Relaxed structures: I-42m Cu2CdGeSe4(103) on Fd-3m C(100)

1 cell of Cu2CdGeSe4(103) on 9 of C(100), with [010] along [01-3]; the film is strained by +1.2% and −4.4% in the plane and +1.8% along its normal. The learned potential PET-MAD placed the film on the substrate, for up to three pairs of terminations. DFT then relaxed up to 6 Å on each side of the interface, with the rest of the substrate held and the rest of the film rigid, and the same atoms of each slab alone.

The interface (144 C, 8 Cd, 16 Cu, 8 Ge, 18 H and 32 Se atoms), relaxed in r2SCAN+rVV10:
226
Lattice="2.5165 5.0329 0 -10.0658 2.5165 0 0 0 53.76" pbc="T T F"
H -2.762 1.26 6.756
H -0.246 1.26 6.756
H -7.795 3.776 6.756
H -5.279 3.776 6.756
H -2.762 3.776 6.756
H -0.246 3.776 6.756
H -7.795 6.293 6.756
H -5.279 6.293 6.756
H -2.762 6.293 6.756
H -3.878 1.256 7.521
H -1.362 1.256 7.521
H -8.911 3.772 7.521
H -6.395 3.772 7.521
H -3.878 3.772 7.521
H -1.362 3.772 7.521
H 1.155 3.772 7.521
H -6.395 6.288 7.521
H -3.878 6.288 7.521
C -4.884 1.259 7.773
C -2.368 1.259 7.773
C 0.149 1.259 7.773
C -7.401 3.776 7.773
C -4.884 3.776 7.773
C -2.368 3.776 7.773
C 0.149 3.776 7.773
C -7.401 6.292 7.773
C -4.884 6.292 7.773
C -7.555 2.517 8.608
C -5.038 2.517 8.608
C -2.522 2.517 8.608
C -0.005 2.517 8.608
C -7.555 5.034 8.608
C -5.038 5.034 8.608
C -2.522 5.034 8.608
C -0.005 5.034 8.608
C 2.511 5.034 8.608
C -8.809 2.517 9.507
C -6.293 2.517 9.507
C -3.776 2.517 9.507
C -1.26 2.517 9.507
C 1.257 2.517 9.507
C -6.293 5.033 9.507
C -3.776 5.033 9.507
C -1.26 5.033 9.507
C 1.256 5.033 9.507
C -3.774 1.258 10.39
C -1.258 1.258 10.39
C -8.807 3.775 10.39
C -6.291 3.775 10.39
C -3.774 3.775 10.39
C -1.258 3.775 10.39
C 1.259 3.775 10.39
C -6.291 6.291 10.39
C -3.774 6.291 10.39
C -5.033 1.258 11.278
C -2.517 1.258 11.278
C 0 1.258 11.278
C -7.55 3.774 11.278
C -5.033 3.774 11.278
C -2.517 3.774 11.278
C 0 3.774 11.278
C -7.55 6.291 11.278
C -5.033 6.291 11.278
C 0 0 12.164
C -7.549 2.517 12.164
C -5.033 2.517 12.164
C -2.517 2.517 12.164
C 0 2.517 12.164
C -7.549 5.033 12.164
C -5.033 5.033 12.164
C -2.517 5.033 12.164
C 0 5.033 12.164
C -8.808 2.517 13.053
C -6.291 2.517 13.053
C -3.775 2.517 13.053
C -1.258 2.517 13.053
C 1.258 2.517 13.053
C -6.291 5.033 13.053
C -3.775 5.033 13.053
C -1.258 5.033 13.053
C 1.258 5.033 13.053
C -3.775 1.258 13.943
C -1.258 1.258 13.943
C -8.808 3.775 13.943
C -6.291 3.775 13.943
C -3.775 3.775 13.943
C -1.258 3.775 13.943
C 1.258 3.775 13.943
C -6.291 6.291 13.943
C -3.775 6.291 13.943
C -5.033 1.258 14.833
C -2.517 1.258 14.833
C 0 1.258 14.833
C -7.549 3.775 14.833
C -5.033 3.775 14.833
C -2.517 3.775 14.833
C 0 3.775 14.833
C -7.549 6.291 14.833
C -5.033 6.291 14.833
C 0 0 15.723
C -7.549 2.517 15.723
C -5.033 2.517 15.723
C -2.517 2.517 15.723
C 0 2.517 15.723
C -7.549 5.033 15.723
C -5.033 5.033 15.723
C -2.517 5.033 15.723
C 0 5.033 15.723
C -8.808 2.517 16.612
C -6.291 2.517 16.612
C -3.775 2.517 16.612
C -1.258 2.517 16.612
C 1.258 2.517 16.612
C -6.291 5.033 16.612
C -3.775 5.033 16.612
C -1.258 5.033 16.612
C 1.258 5.033 16.612
C -3.776 1.26 17.489
C -1.254 1.255 17.497
C -8.809 3.775 17.503
C -6.29 3.77 17.517
C -3.783 3.785 17.506
C -1.252 3.771 17.496
C 1.256 3.776 17.502
C -6.29 6.289 17.497
C -3.772 6.293 17.505
C -2.514 1.227 18.355
C -5.029 1.299 18.392
C -0.001 1.282 18.411
C 0.003 3.746 18.408
C -7.555 3.755 18.384
C -5.033 3.785 18.449
C -2.515 3.793 18.353
C -7.55 6.318 18.375
C -5.033 6.26 18.402
C -2.51 2.491 19.163
C -7.557 5.056 19.201
C -2.503 5.116 19.237
C -0.007 0.075 19.294
C -7.563 2.431 19.273
C 0.011 4.954 19.283
C -5.024 2.547 19.362
C -0.001 2.515 19.369
C -5.043 5.022 19.378
C -8.821 2.51 20.193
C -3.677 2.509 20.165
C -1.35 2.492 20.168
C -6.387 5.049 20.208
C -1.247 5.034 20.156
C 1.25 5.043 20.224
C -8.727 5.052 20.206
C -3.703 5.059 20.238
C -6.326 2.49 20.26
C -1.796 3.771 20.835
C -8.314 3.769 20.917
C -6.843 3.766 20.917
C -3.186 3.77 20.853
C -3.34 1.25 20.964
C -1.696 1.254 21.028
C 1.709 3.798 21.039
C -6.696 6.319 21.033
C -3.783 6.288 21.157
Cu -5.284 6.062 22.396
Se -2.215 6.131 22.437
Cu -7.667 3.983 22.762
Cd -0.895 1.86 22.936
Se 1.065 3.602 22.956
Se -5.832 4.607 24.034
Ge -4.622 2.528 24.5
Cu 1.31 5.041 24.932
Se -2.339 2.304 25.089
Se -9.055 3.348 25.35
Cd -5.555 6.144 26.166
Se -2.97 6.169 26.342
Cu -2.072 3.997 26.781
Se 0.289 4.153 26.912
Ge -8.877 4.529 27.464
Se -6.574 4.738 28.07
Cu -5.52 2.593 28.252
Se -3.226 3.057 28.657
Cd -2.173 0.657 29.062
Se 0.383 0.993 29.509
Cu -6.345 6.32 29.855
Se -3.985 6.477 30.106
Ge -2.963 4.371 30.648
Se -0.676 4.603 31.226
Cu 0.378 2.458 31.409
Se -7.394 5.439 31.814
Cd -6.341 3.039 32.219
Se -3.785 3.374 32.666
Cu -2.963 1.152 33.012
Se -0.603 1.309 33.263
Ge -7.131 6.752 33.805
Se -7.36 1.952 34.383
Cu -3.79 4.84 34.566
Se -1.496 5.304 34.971
Cd -0.443 2.904 35.376
Se -7.953 5.756 35.823
Cu -7.131 3.533 36.169
Se -4.771 3.691 36.42
Ge -3.75 1.585 36.962
Se -1.462 1.817 37.54
Cu 2.109 4.705 37.723
Se -8.18 2.652 38.128
Cd -4.611 5.286 38.533
Se -2.055 5.621 38.98
Cu -1.233 3.399 39.326
Se 1.127 3.556 39.577
Ge -7.917 3.966 40.119
Se -5.63 4.199 40.697
Cu -4.576 2.053 40.88
Se -2.282 2.518 41.285
Cd 1.295 5.169 41.664
Se -8.728 2.927 42.133
Cu -5.361 5.748 42.495
Se -3.003 5.953 42.767
Ge -1.994 3.838 43.284
Se 0.328 3.977 43.772
Cu -8.866 4.257 44.144
Se -6.497 4.808 44.394
Cu -1.586 0.84 44.98
Cd -5.204 2.462 44.958
Se -2.671 2.891 45.336
Ge -5.868 6.484 45.891
Se 0.396 0.805 46.208
Se -3.912 6.31 46.984

The strained slab of I-42m Cu2CdGeSe4(103) alone (8 Cd, 16 Cu, 8 Ge and 32 Se atoms), relaxed in r2SCAN+rVV10:
64
Lattice="2.5165 5.0329 0 -10.0658 2.5165 0 0 0 38.4" pbc="T T F"
Se -2.372 6.119 6.865
Se 1.393 4.25 7.296
Cu -4.339 5.284 7.504
Cd -1.078 4.013 7.893
Se -6.118 4.259 8.378
Cu -8.532 4.98 8.664
Ge -4.752 2.321 8.913
Se -2.431 2.423 9.485
Cu 1.061 5.132 9.481
Se -9.27 3.336 10.109
Cd -5.624 5.951 10.401
Se -3.061 6.276 10.91
Cu -2.214 4.053 11.225
Se 0.153 4.252 11.522
Ge -8.905 4.657 12.069
Se -6.605 4.882 12.625
Cu -5.551 2.736 12.808
Se -3.257 3.2 13.213
Cd -2.205 0.801 13.617
Se 0.352 1.136 14.065
Cu -6.376 6.463 14.411
Se -4.016 6.621 14.662
Ge -2.994 4.514 15.204
Se -0.707 4.747 15.782
Cu 0.347 2.601 15.965
Se -7.425 5.582 16.369
Cd -6.372 3.182 16.774
Se -3.816 3.518 17.222
Cu -2.994 1.295 17.568
Se -0.634 1.453 17.819
Ge -7.162 6.896 18.36
Se -7.391 2.095 18.939
Cu -3.821 4.983 19.122
Se -1.527 5.447 19.526
Cd -0.474 3.047 19.931
Se -7.984 5.899 20.379
Cu -7.162 3.677 20.724
Se -4.802 3.835 20.976
Ge -3.781 1.728 21.517
Se -1.493 1.961 22.096
Cu 2.078 4.848 22.279
Se -8.211 2.796 22.683
Cd -4.642 5.429 23.088
Se -2.086 5.764 23.536
Cu -1.264 3.542 23.881
Se 1.096 3.7 24.133
Ge -7.948 4.11 24.674
Se -5.661 4.342 25.253
Cu -4.607 2.197 25.436
Se -2.313 2.661 25.84
Cd 1.264 5.312 26.219
Se -8.759 3.07 26.688
Cu -5.392 5.891 27.051
Se -3.034 6.097 27.323
Ge -2.025 3.982 27.839
Se 0.297 4.121 28.327
Cu -8.897 4.4 28.699
Se -6.528 4.951 28.949
Cu -1.617 0.984 29.535
Cd -5.235 2.605 29.514
Se -2.702 3.035 29.891
Ge -5.899 6.628 30.446
Se 0.365 0.948 30.763
Se -3.943 6.454 31.54

The interface (144 C, 8 Cd, 16 Cu, 8 Ge, 18 H and 32 Se atoms), relaxed in r2SCAN+rVV10:
226
Lattice="2.5165 5.0329 0 -10.0658 2.5165 0 0 0 53.76" pbc="T T F"
H -2.762 1.26 7.004
H -0.246 1.26 7.004
H -7.795 3.776 7.004
H -5.279 3.776 7.004
H -2.762 3.776 7.004
H -0.246 3.776 7.004
H -7.795 6.293 7.004
H -5.279 6.293 7.004
H -2.762 6.293 7.004
H -3.878 1.256 7.769
H -1.362 1.256 7.769
H -8.911 3.772 7.769
H -6.395 3.772 7.769
H -3.878 3.772 7.769
H -1.362 3.772 7.769
H 1.155 3.772 7.769
H -6.395 6.288 7.769
H -3.878 6.288 7.769
C -4.884 1.259 8.021
C -2.368 1.259 8.021
C 0.149 1.259 8.021
C -7.401 3.776 8.021
C -4.884 3.776 8.021
C -2.368 3.776 8.021
C 0.149 3.776 8.021
C -7.401 6.292 8.021
C -4.884 6.292 8.021
C -7.555 2.517 8.856
C -5.038 2.517 8.856
C -2.522 2.517 8.856
C -0.005 2.517 8.856
C -7.555 5.034 8.856
C -5.038 5.034 8.856
C -2.522 5.034 8.856
C -0.005 5.034 8.856
C 2.511 5.034 8.856
C -8.809 2.517 9.755
C -6.293 2.517 9.755
C -3.776 2.517 9.755
C -1.26 2.517 9.755
C 1.257 2.517 9.755
C -6.293 5.033 9.755
C -3.776 5.033 9.755
C -1.26 5.033 9.755
C 1.256 5.033 9.755
C -3.774 1.258 10.639
C -1.258 1.258 10.639
C -8.807 3.775 10.639
C -6.291 3.775 10.639
C -3.774 3.775 10.639
C -1.258 3.775 10.639
C 1.259 3.775 10.639
C -6.291 6.291 10.639
C -3.774 6.291 10.639
C -5.033 1.258 11.527
C -2.517 1.258 11.527
C 0 1.258 11.527
C -7.55 3.774 11.527
C -5.033 3.774 11.527
C -2.517 3.774 11.527
C 0 3.774 11.527
C -7.55 6.291 11.527
C -5.033 6.291 11.527
C 0 0 12.412
C -7.549 2.517 12.412
C -5.033 2.517 12.412
C -2.517 2.517 12.412
C 0 2.517 12.412
C -7.549 5.033 12.412
C -5.033 5.033 12.412
C -2.517 5.033 12.412
C 0 5.033 12.412
C -8.808 2.517 13.302
C -6.291 2.517 13.302
C -3.775 2.517 13.302
C -1.258 2.517 13.302
C 1.258 2.517 13.302
C -6.291 5.033 13.302
C -3.775 5.033 13.302
C -1.258 5.033 13.302
C 1.258 5.033 13.302
C -3.775 1.258 14.192
C -1.258 1.258 14.192
C -8.808 3.775 14.192
C -6.291 3.775 14.192
C -3.775 3.775 14.192
C -1.258 3.775 14.192
C 1.258 3.775 14.192
C -6.291 6.291 14.192
C -3.775 6.291 14.192
C -5.033 1.258 15.081
C -2.517 1.258 15.081
C 0 1.258 15.081
C -7.549 3.775 15.081
C -5.033 3.775 15.081
C -2.517 3.775 15.081
C 0 3.775 15.081
C -7.549 6.291 15.081
C -5.033 6.291 15.081
C 0 0 15.971
C -7.549 2.517 15.971
C -5.033 2.517 15.971
C -2.517 2.517 15.971
C 0 2.517 15.971
C -7.549 5.033 15.971
C -5.033 5.033 15.971
C -2.517 5.033 15.971
C 0 5.033 15.971
C -8.808 2.517 16.861
C -6.291 2.517 16.861
C -3.775 2.517 16.861
C -1.258 2.517 16.861
C 1.258 2.517 16.861
C -6.291 5.033 16.861
C -3.775 5.033 16.861
C -1.258 5.033 16.861
C 1.258 5.033 16.861
C -3.77 1.257 17.747
C -1.264 1.26 17.748
C -3.766 3.771 17.746
C -3.772 6.292 17.739
C -8.806 3.766 17.756
C -6.292 3.786 17.753
C -1.258 3.772 17.759
C 1.255 3.773 17.754
C -6.294 6.295 17.755
C -0.01 1.233 18.62
C -5.02 3.791 18.604
C -0.004 3.792 18.638
C -5.029 6.33 18.634
C -2.513 6.26 18.613
C -2.518 1.288 18.662
C -2.513 3.748 18.67
C -7.55 3.783 18.679
C -7.557 6.263 18.658
C -5.02 2.494 19.422
C -0.002 2.498 19.455
C -2.516 4.96 19.547
C -5.007 5.11 19.479
C -0.01 5.126 19.543
C -7.572 7.485 19.53
C -7.532 2.548 19.581
C -2.519 2.512 19.642
C -7.561 5.019 19.604
C -6.194 2.526 20.395
C 1.172 2.504 20.445
C -3.779 5.048 20.431
C -8.854 2.481 20.467
C -3.874 2.507 20.453
C -1.178 2.49 20.49
C -1.272 5.044 20.467
C 1.245 5.034 20.471
C -6.246 5.065 20.463
C -5.726 3.798 21.079
C -4.321 3.792 21.134
C -0.767 1.231 21.219
C -9.234 3.754 21.243
C -0.749 3.781 21.203
C 0.725 3.775 21.187
C -3.381 6.309 21.243
C -4.252 1.258 21.29
C -6.233 6.282 21.294
Ge -4.83 6.509 22.617
Se -7.954 3.786 22.873
Cu -0.051 4.051 23.043
Se -3.422 1.279 23.065
Se 1.979 4.747 24.042
Se -4.539 5.203 24.593
Cu -3.698 2.953 24.668
Se -1.319 3.226 25.152
Cd -7.057 5.252 25.254
Ge -0.572 1.093 25.944
Cu -4.512 6.599 26.545
Se -8.347 3.587 26.698
Se -4.767 2.264 26.851
Cd -1.443 4.801 27.288
Se 1.107 5.074 27.927
Cu -7.959 5.415 28.184
Se -5.599 5.573 28.435
Ge -4.578 3.466 28.977
Se -2.291 3.699 29.556
Cu -1.236 1.554 29.738
Se -9.008 4.534 30.143
Cd -7.956 2.135 30.548
Se -5.399 2.47 30.995
Cu -2.061 5.28 31.341
Se 0.299 5.438 31.592
Ge 1.32 3.332 32.134
Se -6.458 6.08 32.712
Cu -5.404 3.935 32.895
Se -3.11 4.399 33.3
Cd -2.058 2 33.705
Se 0.499 2.335 34.152
Cu -8.745 2.629 34.498
Se -6.385 2.787 34.749
Ge -2.848 5.713 35.291
Se -3.077 0.913 35.87
Cu 0.494 3.8 36.052
Se -7.278 6.781 36.457
Cd -6.226 4.381 36.862
Se -3.669 4.717 37.309
Cu -2.848 2.494 37.655
Se -0.487 2.652 37.906
Ge -9.532 3.062 38.448
Se -7.245 3.294 39.026
Cu -3.674 6.182 39.209
Se -3.896 1.613 39.614
Cd -0.328 4.246 40.019
Se 2.229 4.582 40.466
Cu -7.015 4.876 40.812
Se -4.655 5.033 41.063
Ge -3.634 2.927 41.605
Se -1.341 3.149 42.16
Cu -0.343 0.981 42.413
Se -8.097 4.01 42.762
Cd -4.506 6.671 43.175
Se -4.423 1.785 43.55
Cu -1.268 4.43 44.198
Se 1.165 4.845 44.232
Ge -7.709 5.316 44.762
Cu -3.619 3.397 44.992
Se -5.36 5.274 45.268
Cd -1.023 1.9 45.817
Cu -8.086 2.328 46.077
Se -2.048 4.159 46.428
Se -8.587 4.402 46.778

The strained slab of I-42m Cu2CdGeSe4(103) alone (8 Cd, 16 Cu, 8 Ge and 32 Se atoms), relaxed in r2SCAN+rVV10:
64
Lattice="2.5165 5.0329 0 -10.0658 2.5165 0 0 0 38.4" pbc="T T F"
Se -7.205 3.287 6.949
Se -3.774 1.424 7.528
Ge -5.968 1.775 8.089
Se 1.959 4.964 8.452
Cu -0.351 4.702 8.762
Cd -7.125 5.102 8.854
Se -4.481 5.178 9.43
Cu -3.845 2.751 9.502
Se -1.48 3.141 10.026
Ge -0.303 1.077 10.505
Se -8.074 3.875 11.053
Cu -4.586 6.734 11.251
Se -4.782 2.145 11.665
Cd -1.188 4.792 12.072
Se 1.377 5.108 12.525
Cu -7.857 5.409 12.868
Se -5.497 5.566 13.12
Ge -4.476 3.46 13.661
Se -2.188 3.692 14.24
Cu -1.134 1.547 14.423
Se -8.906 4.528 14.827
Cd -7.853 2.128 15.232
Se -5.297 2.463 15.68
Cu -1.959 5.274 16.025
Se 0.401 5.432 16.276
Ge 1.423 3.325 16.818
Se -6.356 6.074 17.397
Cu -5.302 3.929 17.579
Se -3.008 4.393 17.984
Cd -1.955 1.993 18.389
Se 0.601 2.328 18.837
Cu -8.643 2.623 19.182
Se -6.283 2.78 19.433
Ge -2.745 5.707 19.975
Se -2.974 0.906 20.554
Cu 0.596 3.794 20.736
Se -7.176 6.774 21.141
Cd -6.123 4.375 21.546
Se -3.567 4.71 21.994
Cu -2.745 2.488 22.339
Se -0.385 2.645 22.59
Ge -9.43 3.055 23.132
Se -7.142 3.288 23.711
Cu -3.571 6.175 23.893
Se -3.794 1.607 24.298
Cd -0.225 4.24 24.703
Se -7.735 7.092 25.151
Cu -6.913 4.869 25.496
Se -4.553 5.027 25.747
Ge -3.531 2.921 26.289
Se -1.239 3.143 26.844
Cu -0.241 0.974 27.097
Se -7.994 4.004 27.446
Cd -4.403 6.665 27.859
Se -4.321 1.779 28.234
Cu -1.165 4.423 28.883
Se 1.268 4.838 28.916
Ge -7.606 5.309 29.447
Cu -3.517 3.391 29.676
Se -5.258 5.267 29.952
Cd -0.92 1.894 30.502
Cu -7.984 2.322 30.762
Se -1.946 4.152 31.112
Se -8.485 4.395 31.462
